Relaxed crystal structures

KSr3BiO6 (R-3c), relaxed in r2SCAN:
{"group": "R-3c", "cell": {"a": 9.929, "c": 12.386}, "sites": [["K", "6a", 0, 0, 0.25], ["Sr", "18e", 0.3509, 0, 0.25], ["Bi", "6b", 0, 0, 0], ["O", "36f", 0.0333, 0.1933, 0.405]]}

RbSr3BiO6 (R-3c), relaxed in r2SCAN:
{"group": "R-3c", "cell": {"a": 9.89, "c": 12.831}, "sites": [["Rb", "6a", 0, 0, 0.25], ["Sr", "18e", 0.3551, 0, 0.25], ["Bi", "6b", 0, 0, 0], ["O", "36f", 0.035, 0.1964, 0.4094]]}

KSr3PaO6 (R-3c), relaxed in r2SCAN:
{"group": "R-3c", "cell": {"a": 10.213, "c": 12.368}, "sites": [["K", "6a", 0, 0, 0.25], ["Sr", "18e", 0.3379, 0, 0.25], ["Pa", "6b", 0, 0, 0], ["O", "36f", 0.0407, 0.1972, 0.4042]]}

KSr3UO6 (R-3c), relaxed in r2SCAN:
{"group": "R-3c", "cell": {"a": 10.11, "c": 12.38}, "sites": [["K", "6a", 0, 0, 0.25], ["Sr", "18e", 0.342, 0, 0.25], ["U", "6b", 0, 0, 0], ["O", "36f", 0.0378, 0.1953, 0.4046]]}

KSr3BiO6 (C2/c), relaxed in r2SCAN:
{"group": "C2/c", "cell": {"a": 10.32, "b": 9.993, "c": 12.29, "beta": 145.15}, "sites": [["Bi", "4a", 0, 0, 0], ["Sr", "4e", 0, -0.0271, 0.25], ["K", "4e", 0, 0.6352, 0.25], ["Sr", "8f", 0.525, 0.8244, 0.1028], ["O", "8f", 0.269, 0.9471, 0.794], ["O", "8f", 0.7723, 0.8952, 0.4527], ["O", "8f", 0.972, 0.1779, 0.5687]]}

KSr3BiO6 (C2), relaxed in r2SCAN:
{"group": "C2", "cell": {"a": 5.981, "b": 10.992, "c": 6.352, "beta": 109.38}, "sites": [["Bi", "2a", 0, 0, 0], ["Sr", "2a", 0, 0.333, 0], ["Sr", "2a", 0, 0.6765, 0], ["Sr", "2b", 0, 0.5002, 0.5], ["K", "2b", 0, 0.1732, 0.5], ["O", "4c", 0.7609, 0.0062, 0.1948], ["O", "4c", 0.2195, 0.1371, 0.2068], ["O", "4c", 0.2264, 0.863, 0.2072]]}
